Relaxed surfaces of Ba4InO (Cmcm)

Miller indices refer to the conventional cell with roughly a = 5.6 Å, b = 21.1 Å, c = 7.9 Å. A slab's termination, or an adsorbate's site, needn't be the most stable one. Unless it was free, the lattice is the bulk crystal's, which may come from another functional.

A (010) slab (16 Ba, 4 In and 4 O atoms, net moment 4.1 μB), relaxed in r2SCAN+rVV10:
24
Lattice="5.5812 0 0 0 7.7593 0 0 0 33.3169" pbc="T T F"
Ba 0 0.018 7.823
Ba 0 3.862 7.823
O 0 1.94 9.532
In 2.791 5.82 9.581
Ba 2.791 1.94 9.944
Ba 0 3.915 11.583
Ba 0 7.724 11.583
Ba 2.791 5.82 13.361
O 0 5.82 13.47
In 2.791 1.94 13.708
Ba 0 0.023 15.297
Ba 0 3.856 15.297
Ba 2.791 3.903 18.02
Ba 2.791 7.736 18.02
In 0 5.82 19.609
O 2.791 1.94 19.847
Ba 0 1.94 19.956
Ba 2.791 0.036 21.734
Ba 2.791 3.844 21.734
Ba 0 5.82 23.373
In 0 1.94 23.735
O 2.791 5.82 23.785
Ba 2.791 3.897 25.494
Ba 2.791 7.742 25.494

A (010) slab (16 Ba, 4 In and 4 O atoms, net moment 4.1 μB), relaxed in r2SCAN+rVV10 with the first 12 atoms held:
24
Lattice="5.5812 0 0 0 7.7593 0 0 0 36.0202" pbc="T T F"
Ba 2.791 3.89 14.307
Ba 2.791 7.749 14.307
In 0 5.82 15.885
O 2.791 1.94 16.114
Ba 0 1.94 16.322
Ba 2.791 0 18.01
Ba 2.791 3.88 18.01
Ba 0 5.82 19.698
O 2.791 5.82 19.906
In 0 1.94 20.135
Ba 2.791 0.011 21.713
Ba 2.791 3.869 21.713
Ba 0 5.953 8.325
Ba 2.791 0.646 9.528
O 0 0.266 9.781
In 2.791 4.755 10.452
Ba 0 2.513 11.149
Ba 0 6.476 11.938
Ba 0 2.596 24.082
Ba 0 6.393 24.871
In 2.791 0.875 25.568
O 0 4.146 26.239
Ba 2.791 4.525 26.492
Ba 0 2.073 27.695

A (001) slab (32 Ba, 8 In and 8 O atoms, net moment 4.6 μB), relaxed in r2SCAN+rVV10 with the first 18 atoms held:
48
Lattice="10.4882 0 0 2.97 10.7601 0 0 0 31.3398" pbc="T T F"
O 8.66 0.505 13.73
In 2.791 2.125 13.73
Ba 9.604 3.139 13.73
O 10.145 5.885 13.73
In 4.276 7.505 13.73
Ba 11.089 8.519 13.73
Ba 0 0 15.67
Ba 6.918 0.985 15.68
Ba 5.055 4.395 15.659
Ba 1.485 5.38 15.67
Ba 8.403 6.365 15.68
Ba 6.54 9.775 15.659
Ba 2.369 2.241 17.61
In 9.183 3.255 17.61
O 3.313 4.876 17.61
Ba 3.854 7.621 17.61
In 10.668 8.635 17.61
O 4.798 10.256 17.61
Ba 7.981 0.869 7.996
Ba 11.177 5.693 8.272
Ba 7.197 9.218 8.343
Ba 5.208 4.655 9.015
Ba 2.181 1.765 9.413
O 2.918 5.443 9.425
Ba 3.522 8.101 9.535
O 5.262 10.082 9.798
In 9.367 3.177 10.137
In 10.429 8.835 10.133
Ba 8.459 6.204 11.745
Ba 10.297 0.079 11.814
Ba 6.578 1.33 11.889
Ba 2.072 5.212 11.867
Ba 6.463 9.698 12.021
Ba 8.481 6.443 19.319
Ba 9.901 0.168 19.473
Ba 5.395 4.05 19.45
Ba 1.676 5.301 19.525
Ba 6.485 9.936 19.595
In 2.606 2.203 21.203
In 4.514 7.306 21.207
O 9.681 6.058 21.542
Ba 11.421 8.039 21.804
Ba 9.792 3.615 21.927
O 12.025 10.697 21.915
Ba 6.765 0.725 22.325
Ba 7.747 6.922 22.996
Ba 3.766 10.447 23.068
Ba 3.992 4.511 23.344

A (130) slab (24 Ba, 6 In and 6 O atoms, net moment 6 μB), relaxed in r2SCAN+rVV10 with the first 14 atoms held:
36
Lattice="7.7593 0 0 0 13.1264 0 0 0 28.6962" pbc="T T F"
Ba 0 9.567 12.199
Ba 3.88 9.567 12.199
In 5.82 6.151 12.993
Ba 1.94 6.487 13.272
O 5.82 11.027 13.408
Ba 3.89 3.155 14.135
Ba 7.749 3.155 14.135
Ba 0.011 12.419 14.561
Ba 3.869 12.419 14.561
O 1.94 4.547 15.288
Ba 5.82 9.087 15.425
In 1.94 9.423 15.703
Ba 0 6.007 16.497
Ba 3.88 6.007 16.497
Ba 5.606 0.165 7.313
Ba 1.81 11.487 9.006
In 5.766 10.096 9.11
O 5.875 1.472 9.261
Ba 3.575 7.18 9.447
Ba 0.229 2.694 9.733
Ba 7.548 6.891 9.872
Ba 4.129 3.045 10.133
O 1.866 8.018 11.065
Ba 5.783 12.856 11.231
In 1.985 0.437 11.825
In 5.865 2.01 16.871
Ba 1.904 2.718 17.465
O 5.746 7.556 17.631
Ba 0.25 12.529 18.563
Ba 3.669 8.683 18.824
Ba 4.108 12.88 18.963
Ba 7.454 8.393 19.25
O 1.995 0.975 19.435
In 1.886 5.478 19.587
Ba 5.69 4.086 19.69
Ba 1.726 2.282 21.383

A (041) slab (24 Ba, 6 In and 6 O atoms, net moment 2.4 μB), relaxed in r2SCAN+rVV10 with the first 14 atoms held:
36
Lattice="5.5812 0 0 -2.7906 18.5214 0 0 0 28.3592" pbc="T T F"
Ba 2.791 10.007 11.988
Ba 0 5.281 12.136
O 0 2.66 12.585
Ba 2.791 2.547 12.76
Ba 0 0 13.115
Ba 0 15.975 13.47
O 2.791 15.861 13.645
Ba 2.791 13.24 14.094
Ba 0 8.514 14.242
In 2.791 6.036 14.511
Ba 0 3.251 15.233
In 2.791 0.466 15.954
Ba 2.791 16.509 16.224
Ba 0 11.782 16.371
Ba 2.791 16.953 7.663
Ba 2.791 11.983 8.479
O 2.791 14.638 8.513
Ba 0 14.508 8.687
Ba 2.791 6.926 9.255
Ba 0 9.617 9.381
O 2.791 9.437 9.471
Ba 0 2.041 9.937
In 0 17.93 10.318
Ba 2.791 15.192 11.049
In 0 12.457 11.672
Ba 2.791 9.192 16.949
O 0 9.214 17.027
Ba 0 6.545 17.266
Ba 2.791 3.91 17.735
O 0 3.765 18.073
In 2.791 12.844 18.068
Ba 0 1.223 18.538
Ba 0 14.86 18.99
In 2.791 6.975 19.615
Ba 0 9.645 19.646
Ba 0 4.818 20.543
